Relaxed structures from a DFT study of the reaction RuO4 → RuO3* + O* (dissociative adsorption) on bare Al(111)

They can include metastable forms and reference structures, such as a clean host or a free molecule. Learned potentials proposed many of the starting structures, and made any amorphous part.

A slab (Al64O4Ru), relaxed in r2SCAN+rVV10 with the first 32 atoms held:
69
Lattice="11.281 0 0 -5.6405 9.7696 0 0 0 27.5" pbc="T T F"
Al 0 1.628 6
Al 2.82 1.628 6
Al 5.641 1.628 6
Al 8.461 1.628 6
Al -1.41 4.071 6
Al 1.41 4.071 6
Al 4.23 4.071 6
Al 7.051 4.071 6
Al -2.82 6.513 6
Al 0 6.513 6
Al 2.82 6.513 6
Al 5.641 6.513 6
Al -4.23 8.956 6
Al -1.41 8.956 6
Al 1.41 8.956 6
Al 4.23 8.956 6
Al 1.41 0.814 8.303
Al 4.23 0.814 8.303
Al 7.051 0.814 8.303
Al 9.871 0.814 8.303
Al 0 3.257 8.303
Al 2.82 3.257 8.303
Al 5.64 3.257 8.303
Al 8.461 3.257 8.303
Al -1.41 5.699 8.303
Al 1.41 5.699 8.303
Al 4.23 5.699 8.303
Al 7.051 5.699 8.303
Al -2.82 8.141 8.303
Al 0 8.141 8.303
Al 2.82 8.141 8.303
Al 5.641 8.141 8.303
Al 4.396 2.539 10.497
Al 1.267 2.559 10.462
Al -2.792 9.586 10.461
Al 0.035 0.02 10.619
Al 8.482 0 10.592
Al 7.091 2.423 10.606
Al 9.864 2.438 10.618
Al 5.644 4.93 10.606
Al 8.455 4.882 10.564
Al 1.404 7.324 10.627
Al 4.241 7.346 10.592
Al 7.043 7.322 10.618
Al 0.012 4.918 10.674
Al 2.799 4.86 10.715
Al -1.375 7.321 10.674
Al -0.034 9.765 10.716
Al 2.801 1.615 12.158
Al 8.482 1.623 12.923
Al 6.987 4.035 12.909
Al -1.502 4.098 12.86
Al -2.843 6.42 12.859
Al 5.646 6.536 12.923
Al 2.835 6.582 12.898
Al 1.477 8.935 12.898
Al 4.304 8.999 12.929
Al 0.055 1.636 13.069
Al 5.67 1.632 13.092
Al 4.248 4.096 13.091
Al -4.197 8.999 13.071
Al -0.021 6.502 13.159
Al 1.438 4.16 13.81
Al -1.32 8.936 13.812
O 4.715 0.829 14.369
Ru 2.705 1.562 14.355
O 0.758 2.602 14.373
O 3.075 3.67 14.367
O -3.009 9.126 14.376

A slab (Al64O4Ru), relaxed in r2SCAN+rVV10 with the first 32 atoms held:
69
Lattice="11.281 0 0 -5.6405 9.7696 0 0 0 27.5" pbc="T T F"
Al 0 1.628 6
Al 2.82 1.628 6
Al 5.64 1.628 6
Al 8.461 1.628 6
Al -1.41 4.071 6
Al 1.41 4.071 6
Al 4.23 4.071 6
Al 7.051 4.071 6
Al -2.82 6.513 6
Al 0 6.513 6
Al 2.82 6.513 6
Al 5.64 6.513 6
Al -4.23 8.956 6
Al -1.41 8.956 6
Al 1.41 8.956 6
Al 4.23 8.956 6
Al 1.41 0.814 8.303
Al 4.23 0.814 8.303
Al 7.051 0.814 8.303
Al 9.871 0.814 8.303
Al 0 3.257 8.303
Al 2.82 3.257 8.303
Al 5.64 3.257 8.303
Al 8.461 3.257 8.303
Al -1.41 5.699 8.303
Al 1.41 5.699 8.303
Al 4.23 5.699 8.303
Al 7.051 5.699 8.303
Al -2.82 8.141 8.303
Al 0 8.141 8.303
Al 2.82 8.141 8.303
Al 5.64 8.141 8.303
Al -1.411 2.449 10.577
Al 4.23 2.442 10.554
Al 1.392 2.451 10.585
Al 7.068 2.452 10.585
Al -2.815 4.888 10.593
Al -0.005 4.887 10.594
Al 2.803 4.896 10.585
Al 5.657 4.896 10.586
Al -4.225 7.324 10.578
Al -1.411 7.321 10.594
Al 1.404 7.324 10.577
Al 4.23 7.335 10.567
Al 0.001 9.749 10.584
Al -2.822 9.75 10.586
Al 2.827 9.765 10.567
Al 5.633 9.765 10.567
Al 2.662 1.538 12.876
Al 5.799 1.534 12.872
Al -0.053 1.617 12.873
Al 8.512 1.618 12.874
Al -1.407 4.082 12.928
Al 1.379 4.088 12.949
Al 7.087 4.092 12.944
Al 4.227 4.255 12.874
Al -2.809 6.509 12.928
Al -0.009 6.507 12.929
Al 2.803 6.564 12.873
Al 5.657 6.563 12.874
Al -4.267 8.916 12.874
Al -1.41 8.918 12.948
Al 1.445 8.915 12.873
Al 4.229 8.955 12.899
O 4.229 0.926 13.685
O 2.916 3.2 13.683
O 5.543 3.201 13.686
Ru 4.286 2.449 15.262
O 4.472 2.487 16.904

A slab (Al64O4Ru, net moment 0.9 μB), relaxed in r2SCAN+rVV10 with the first 32 atoms held:
69
Lattice="11.281 0 0 -5.6405 9.7696 0 0 0 27.5" pbc="T T F"
Al 0 1.628 6
Al 2.82 1.628 6
Al 5.64 1.628 6
Al 8.461 1.628 6
Al -1.41 4.071 6
Al 1.41 4.071 6
Al 4.23 4.071 6
Al 7.051 4.071 6
Al -2.82 6.513 6
Al 0 6.513 6
Al 2.82 6.513 6
Al 5.64 6.513 6
Al -4.23 8.956 6
Al -1.41 8.956 6
Al 1.41 8.956 6
Al 4.23 8.956 6
Al 1.41 0.814 8.303
Al 4.23 0.814 8.303
Al 7.051 0.814 8.303
Al 9.871 0.814 8.303
Al 0 3.257 8.303
Al 2.82 3.257 8.303
Al 5.64 3.257 8.303
Al 8.461 3.257 8.303
Al -1.41 5.699 8.303
Al 1.41 5.699 8.303
Al 4.23 5.699 8.303
Al 7.051 5.699 8.303
Al -2.82 8.141 8.303
Al 0 8.141 8.303
Al 2.82 8.141 8.303
Al 5.64 8.141 8.303
Al -1.411 2.449 10.576
Al 1.389 2.45 10.581
Al 4.231 2.443 10.551
Al 7.071 2.452 10.583
Al -2.813 4.889 10.591
Al -0.006 4.888 10.594
Al 2.803 4.899 10.584
Al 5.657 4.897 10.587
Al -4.225 7.323 10.578
Al -1.41 7.32 10.593
Al 1.403 7.324 10.578
Al 4.23 7.335 10.568
Al -2.823 9.748 10.584
Al 0.002 9.747 10.583
Al 2.825 9.765 10.568
Al 5.632 9.764 10.567
Al 2.664 1.541 12.868
Al 5.792 1.538 12.865
Al -0.054 1.615 12.87
Al 8.51 1.617 12.873
Al -1.406 4.08 12.926
Al 1.38 4.086 12.946
Al 7.094 4.096 12.939
Al 4.225 4.246 12.877
Al -2.81 6.51 12.927
Al -0.009 6.506 12.928
Al 2.802 6.563 12.873
Al 5.656 6.562 12.875
Al -4.268 8.916 12.873
Al -1.412 8.917 12.944
Al 1.443 8.915 12.875
Al 4.228 8.955 12.9
O 4.222 0.917 13.684
O 2.903 3.199 13.672
O 5.558 3.209 13.689
Ru 4.355 2.431 15.285
O 4.834 2.526 16.867

A slab (Al64O4Ru), relaxed in r2SCAN+rVV10 with the first 32 atoms held:
69
Lattice="11.281 0 0 -5.6405 9.7696 0 0 0 27.5" pbc="T T F"
Al 0 1.628 6
Al 2.82 1.628 6
Al 5.641 1.628 6
Al 8.461 1.628 6
Al -1.41 4.071 6
Al 1.41 4.071 6
Al 4.23 4.071 6
Al 7.051 4.071 6
Al -2.82 6.513 6
Al 0 6.513 6
Al 2.82 6.513 6
Al 5.641 6.513 6
Al -4.23 8.956 6
Al -1.41 8.956 6
Al 1.41 8.956 6
Al 4.23 8.956 6
Al 1.41 0.814 8.303
Al 4.23 0.814 8.303
Al 7.051 0.814 8.303
Al 9.871 0.814 8.303
Al 0 3.257 8.303
Al 2.82 3.257 8.303
Al 5.64 3.257 8.303
Al 8.461 3.257 8.303
Al -1.41 5.699 8.303
Al 1.41 5.699 8.303
Al 4.23 5.699 8.303
Al 7.051 5.699 8.303
Al -2.82 8.141 8.303
Al 0 8.141 8.303
Al 2.82 8.141 8.303
Al 5.641 8.141 8.303
Al 4.234 2.445 10.494
Al 2.81 0.035 10.643
Al 1.439 2.444 10.646
Al 9.864 2.447 10.574
Al 7.044 2.454 10.551
Al -2.801 4.908 10.555
Al -0.001 4.886 10.601
Al 2.84 4.87 10.623
Al 5.649 4.885 10.589
Al -4.235 7.335 10.591
Al -1.426 7.337 10.59
Al 1.399 7.301 10.576
Al 4.226 7.293 10.59
Al 2.788 9.742 10.554
Al 5.627 9.745 10.593
Al -0.02 9.756 10.559
Al 5.789 1.516 12.812
Al 8.395 1.601 12.82
Al 7.187 4.168 12.832
Al 4.147 8.886 12.842
Al -0.218 1.504 12.907
Al -1.415 4.139 12.914
Al 1.437 4.203 12.95
Al 4.312 4.235 12.939
Al 2.838 6.534 12.93
Al 5.682 6.543 12.946
Al -2.807 6.574 12.928
Al 0.001 6.556 12.888
Al -1.417 8.928 12.888
Al 1.401 8.907 12.902
Al -4.261 8.928 12.979
Al 2.933 1.604 13.264
O 4.518 2.542 13.522
O -0.121 3.134 13.737
O 1.227 0.813 13.787
Ru 1.669 2.845 14.921
O 2.628 3.571 16.105

A slab (Al64O4Ru, net moment 1 μB), relaxed in r2SCAN+rVV10 with the first 32 atoms held:
69
Lattice="11.281 0 0 -5.6405 9.7696 0 0 0 27.5" pbc="T T F"
Al 0 1.628 6
Al 2.82 1.628 6
Al 5.641 1.628 6
Al 8.461 1.628 6
Al -1.41 4.071 6
Al 1.41 4.071 6
Al 4.23 4.071 6
Al 7.051 4.071 6
Al -2.82 6.513 6
Al 0 6.513 6
Al 2.82 6.513 6
Al 5.641 6.513 6
Al -4.23 8.956 6
Al -1.41 8.956 6
Al 1.41 8.956 6
Al 4.23 8.956 6
Al 1.41 0.814 8.303
Al 4.23 0.814 8.303
Al 7.051 0.814 8.303
Al 9.871 0.814 8.303
Al 0 3.257 8.303
Al 2.82 3.257 8.303
Al 5.64 3.257 8.303
Al 8.461 3.257 8.303
Al -1.41 5.699 8.303
Al 1.41 5.699 8.303
Al 4.23 5.699 8.303
Al 7.051 5.699 8.303
Al -2.82 8.141 8.303
Al 0 8.141 8.303
Al 2.82 8.141 8.303
Al 5.641 8.141 8.303
Al 4.23 2.442 10.5
Al 2.81 0.033 10.641
Al 1.44 2.443 10.645
Al 9.861 2.446 10.574
Al 7.042 2.453 10.553
Al -2.805 4.907 10.557
Al -0.007 4.888 10.599
Al 2.838 4.869 10.615
Al 5.649 4.883 10.586
Al -1.426 7.336 10.594
Al 1.396 7.302 10.579
Al 4.225 7.292 10.59
Al 7.045 7.331 10.586
Al 2.786 9.743 10.555
Al 5.624 9.742 10.587
Al -0.021 9.755 10.563
Al 5.782 1.525 12.817
Al 8.395 1.601 12.825
Al 7.184 4.164 12.832
Al 4.143 8.885 12.842
Al -0.21 1.503 12.893
Al -1.417 4.132 12.917
Al 1.427 4.205 12.931
Al 4.315 4.229 12.923
Al 2.835 6.53 12.931
Al 5.677 6.54 12.939
Al -2.811 6.572 12.929
Al -0.006 6.556 12.893
Al -1.422 8.932 12.899
Al 1.396 8.91 12.907
Al -4.269 8.918 12.964
Al 2.939 1.576 13.36
O 4.508 2.544 13.543
O -0.109 3.128 13.747
O 1.227 0.807 13.78
Ru 1.653 2.893 14.962
O 2.749 3.72 15.949

A slab (Al64O4Ru), relaxed in r2SCAN+rVV10 with the first 32 atoms held:
69
Lattice="11.281 0 0 -5.6405 9.7696 0 0 0 27.5" pbc="T T F"
Al 0 1.628 6
Al 2.82 1.628 6
Al 5.641 1.628 6
Al 8.461 1.628 6
Al -1.41 4.071 6
Al 1.41 4.071 6
Al 4.23 4.071 6
Al 7.051 4.071 6
Al -2.82 6.513 6
Al 0 6.513 6
Al 2.82 6.513 6
Al 5.641 6.513 6
Al -4.23 8.956 6
Al -1.41 8.956 6
Al 1.41 8.956 6
Al 4.23 8.956 6
Al 1.41 0.814 8.303
Al 4.23 0.814 8.303
Al 7.051 0.814 8.303
Al 9.871 0.814 8.303
Al 0 3.257 8.303
Al 2.82 3.257 8.303
Al 5.64 3.257 8.303
Al 8.461 3.257 8.303
Al -1.41 5.699 8.303
Al 1.41 5.699 8.303
Al 4.23 5.699 8.303
Al 7.051 5.699 8.303
Al -2.82 8.141 8.303
Al 0 8.141 8.303
Al 2.82 8.141 8.303
Al 5.641 8.141 8.303
Al 1.407 2.445 10.496
Al 2.829 0.034 10.641
Al 4.203 2.442 10.641
Al 7.056 2.447 10.577
Al -1.404 2.455 10.552
Al -0.005 4.883 10.596
Al 2.795 4.872 10.618
Al 5.646 4.888 10.596
Al 8.443 4.908 10.556
Al -4.215 7.338 10.589
Al -1.404 7.333 10.592
Al 1.413 7.296 10.59
Al 4.24 7.303 10.574
Al 0.012 9.746 10.594
Al 2.85 9.744 10.555
Al -5.622 9.757 10.558
Al -0.154 1.512 12.811
Al 8.521 1.604 12.823
Al -1.545 4.168 12.835
Al 1.488 8.89 12.843
Al 5.85 1.508 12.916
Al 7.055 4.139 12.916
Al 4.208 4.211 12.918
Al -0.036 6.538 12.947
Al 2.805 6.541 12.926
Al -2.83 6.572 12.928
Al 5.643 6.56 12.885
Al -4.227 8.926 12.885
Al 4.235 8.908 12.903
Al 1.348 4.236 12.962
Al -1.381 8.923 12.978
Al 2.706 1.601 13.26
O 1.117 2.537 13.519
O 5.756 3.141 13.741
O 4.4 0.812 13.783
Ru 3.945 2.891 14.901
O 2.955 3.659 16.037

A slab (Al64O4Ru, net moment 1 μB), relaxed in r2SCAN+rVV10 with the first 32 atoms held:
69
Lattice="11.281 0 0 -5.6405 9.7696 0 0 0 27.5" pbc="T T F"
Al 0 1.628 6
Al 2.82 1.628 6
Al 5.641 1.628 6
Al 8.461 1.628 6
Al -1.41 4.071 6
Al 1.41 4.071 6
Al 4.23 4.071 6
Al 7.051 4.071 6
Al -2.82 6.513 6
Al 0 6.513 6
Al 2.82 6.513 6
Al 5.641 6.513 6
Al -4.23 8.956 6
Al -1.41 8.956 6
Al 1.41 8.956 6
Al 4.23 8.956 6
Al 1.41 0.814 8.303
Al 4.23 0.814 8.303
Al 7.051 0.814 8.303
Al 9.871 0.814 8.303
Al 0 3.257 8.303
Al 2.82 3.257 8.303
Al 5.64 3.257 8.303
Al 8.461 3.257 8.303
Al -1.41 5.699 8.303
Al 1.41 5.699 8.303
Al 4.23 5.699 8.303
Al 7.051 5.699 8.303
Al -2.82 8.141 8.303
Al 0 8.141 8.303
Al 2.82 8.141 8.303
Al 5.641 8.141 8.303
Al 1.41 2.442 10.497
Al 2.831 0.034 10.642
Al 4.201 2.444 10.647
Al 7.061 2.447 10.574
Al -1.4 2.452 10.553
Al -0.009 4.884 10.585
Al 2.803 4.87 10.615
Al 5.647 4.888 10.6
Al 8.445 4.907 10.556
Al -4.214 7.337 10.594
Al -1.404 7.332 10.588
Al 1.415 7.293 10.59
Al 4.244 7.302 10.579
Al 0.016 9.742 10.588
Al 2.855 9.743 10.555
Al -5.619 9.756 10.564
Al -0.14 1.524 12.819
Al 8.529 1.6 12.824
Al -1.545 4.163 12.832
Al 1.497 8.884 12.843
Al 5.854 1.501 12.892
Al 7.057 4.133 12.916
Al 1.325 4.229 12.921
Al 4.211 4.207 12.94
Al -0.037 6.54 12.94
Al 2.804 6.531 12.928
Al -2.83 6.571 12.929
Al 5.646 6.556 12.893
Al -4.219 8.93 12.899
Al 4.245 8.91 12.907
Al -1.373 8.918 12.966
Al 2.708 1.581 13.345
O 1.137 2.543 13.542
O 5.752 3.126 13.745
O 4.414 0.809 13.781
Ru 3.994 2.885 14.967
O 2.911 3.697 15.978

A slab (Al64O4Ru), relaxed in r2SCAN+rVV10 with the first 32 atoms held:
69
Lattice="11.281 0 0 -5.6405 9.7696 0 0 0 27.5" pbc="T T F"
Al 0 1.628 6
Al 2.82 1.628 6
Al 5.641 1.628 6
Al 8.461 1.628 6
Al -1.41 4.071 6
Al 1.41 4.071 6
Al 4.23 4.071 6
Al 7.051 4.071 6
Al -2.82 6.513 6
Al 0 6.513 6
Al 2.82 6.513 6
Al 5.641 6.513 6
Al -4.23 8.956 6
Al -1.41 8.956 6
Al 1.41 8.956 6
Al 4.23 8.956 6
Al 1.41 0.814 8.303
Al 4.23 0.814 8.303
Al 7.051 0.814 8.303
Al 9.871 0.814 8.303
Al 0 3.257 8.303
Al 2.82 3.257 8.303
Al 5.64 3.257 8.303
Al 8.461 3.257 8.303
Al -1.41 5.699 8.303
Al 1.41 5.699 8.303
Al 4.23 5.699 8.303
Al 7.051 5.699 8.303
Al -2.82 8.141 8.303
Al 0 8.141 8.303
Al 2.82 8.141 8.303
Al 5.641 8.141 8.303
Al -0.041 4.892 10.534
Al 2.823 4.87 10.525
Al -1.432 7.33 10.532
Al 0.019 0.019 10.58
Al 2.841 0.007 10.581
Al 8.523 0.001 10.582
Al 7.077 2.434 10.586
Al -1.365 2.451 10.618
Al 5.605 4.864 10.616
Al 8.406 4.89 10.554
Al 1.437 7.294 10.555
Al 4.251 7.312 10.583
Al 7.034 7.318 10.579
Al 0.046 9.759 10.559
Al 1.429 2.439 10.684
Al 4.247 2.463 10.687
Al -1.64 4.162 12.825
Al 1.116 4.248 12.843
Al -0.128 6.582 12.797
Al 1.537 8.895 12.815
Al 5.818 1.568 12.942
Al 8.538 1.626 12.923
Al 6.969 4.051 12.937
Al -2.935 6.527 12.904
Al 5.633 6.52 12.908
Al 2.867 6.571 12.894
Al -1.422 8.809 12.851
Al -4.261 8.978 12.858
Al 4.296 8.998 12.931
Al 2.947 1.487 13.06
Al 0.063 1.685 13.111
Al 4.259 4.008 13.193
O 4.45 0.619 13.645
O 2.604 4.927 13.659
O 0.729 3.059 14.135
Ru 2.687 3.017 14.893
O 3.288 2.159 16.207

A slab (Al64O4Ru, net moment 1 μB), relaxed in r2SCAN+rVV10 with the first 32 atoms held:
69
Lattice="11.281 0 0 -5.6405 9.7696 0 0 0 27.5" pbc="T T F"
Al 0 1.628 6
Al 2.82 1.628 6
Al 5.641 1.628 6
Al 8.461 1.628 6
Al -1.41 4.071 6
Al 1.41 4.071 6
Al 4.23 4.071 6
Al 7.051 4.071 6
Al -2.82 6.513 6
Al 0 6.513 6
Al 2.82 6.513 6
Al 5.641 6.513 6
Al -4.23 8.956 6
Al -1.41 8.956 6
Al 1.41 8.956 6
Al 4.23 8.956 6
Al 1.41 0.814 8.303
Al 4.23 0.814 8.303
Al 7.051 0.814 8.303
Al 9.871 0.814 8.303
Al 0 3.257 8.303
Al 2.82 3.257 8.303
Al 5.64 3.257 8.303
Al 8.461 3.257 8.303
Al -1.41 5.699 8.303
Al 1.41 5.699 8.303
Al 4.23 5.699 8.303
Al 7.051 5.699 8.303
Al -2.82 8.141 8.303
Al 0 8.141 8.303
Al 2.82 8.141 8.303
Al 5.641 8.141 8.303
Al -0.038 4.892 10.533
Al 2.82 4.868 10.51
Al -1.43 7.324 10.532
Al 0.021 0.017 10.581
Al 2.842 0.001 10.579
Al -1.366 2.45 10.615
Al 7.076 2.433 10.586
Al 5.6 4.861 10.624
Al 8.404 4.889 10.553
Al 1.437 7.294 10.557
Al 4.254 7.31 10.585
Al 7.032 7.313 10.581
Al 0.046 9.759 10.557
Al 2.884 9.769 10.583
Al 1.427 2.438 10.685
Al 4.243 2.468 10.703
Al -1.64 4.157 12.821
Al 1.102 4.248 12.845
Al -0.127 6.581 12.802
Al -1.422 8.801 12.849
Al 1.538 8.893 12.816
Al 5.821 1.562 12.939
Al 8.544 1.623 12.925
Al 6.978 4.042 12.941
Al -2.933 6.521 12.903
Al 5.639 6.519 12.921
Al 2.873 6.579 12.884
Al -4.26 8.975 12.86
Al 4.3 8.998 12.935
Al 2.949 1.474 13.069
Al 0.07 1.689 13.113
Al 4.291 4.011 13.26
O 4.454 0.609 13.641
O 2.619 4.91 13.597
O 0.757 3.052 14.143
Ru 2.696 3.003 14.929
O 3.383 2.027 16.12

A slab (Al64O4Ru), relaxed in r2SCAN+rVV10 with the first 32 atoms held:
69
Lattice="11.281 0 0 -5.6405 9.7696 0 0 0 27.5" pbc="T T F"
Al 0 1.628 6
Al 2.82 1.628 6
Al 5.64 1.628 6
Al 8.461 1.628 6
Al -1.41 4.071 6
Al 1.41 4.071 6
Al 4.23 4.071 6
Al 7.051 4.071 6
Al -2.82 6.513 6
Al 0 6.513 6
Al 2.82 6.513 6
Al 5.64 6.513 6
Al -4.23 8.956 6
Al -1.41 8.956 6
Al 1.41 8.956 6
Al 4.23 8.956 6
Al 1.41 0.814 8.303
Al 4.23 0.814 8.303
Al 7.051 0.814 8.303
Al 9.871 0.814 8.303
Al 0 3.257 8.303
Al 2.82 3.257 8.303
Al 5.64 3.257 8.303
Al 8.461 3.257 8.303
Al -1.41 5.699 8.303
Al 1.41 5.699 8.303
Al 4.23 5.699 8.303
Al 7.051 5.699 8.303
Al -2.82 8.141 8.303
Al 0 8.141 8.303
Al 2.82 8.141 8.303
Al 5.64 8.141 8.303
Al 9.763 2.492 10.473
Al -1.361 7.293 10.543
Al 5.648 9.731 10.538
Al 8.488 0.02 10.634
Al 4.217 2.425 10.62
Al 7.015 2.447 10.59
Al 1.448 2.455 10.578
Al 0.034 4.858 10.587
Al 2.813 4.884 10.594
Al 5.627 4.895 10.584
Al 8.432 4.892 10.563
Al -4.203 7.339 10.609
Al 1.425 7.331 10.607
Al 4.256 7.357 10.61
Al 0.024 9.755 10.564
Al 2.834 0.001 10.7
Al -0.204 1.705 12.517
Al -1.47 4.065 12.833
Al 2.877 6.57 12.842
Al -1.137 8.746 12.849
Al 5.639 1.59 12.879
Al 8.341 1.696 12.945
Al 6.935 4.104 12.918
Al -2.692 6.418 12.86
Al 1.518 8.964 12.943
Al 4.068 4.087 12.956
Al 0.169 6.252 13.004
Al 5.667 6.544 12.967
Al -3.903 8.77 13.084
Al 2.979 1.49 13.183
Al 4.243 9.119 13.163
O 2.698 3.186 13.804
O 5.765 8.242 13.778
Al 0.947 3.581 14.12
O 2.088 0.339 14.233
Ru 0.177 0.866 14.624
O 0.327 2.589 15.422
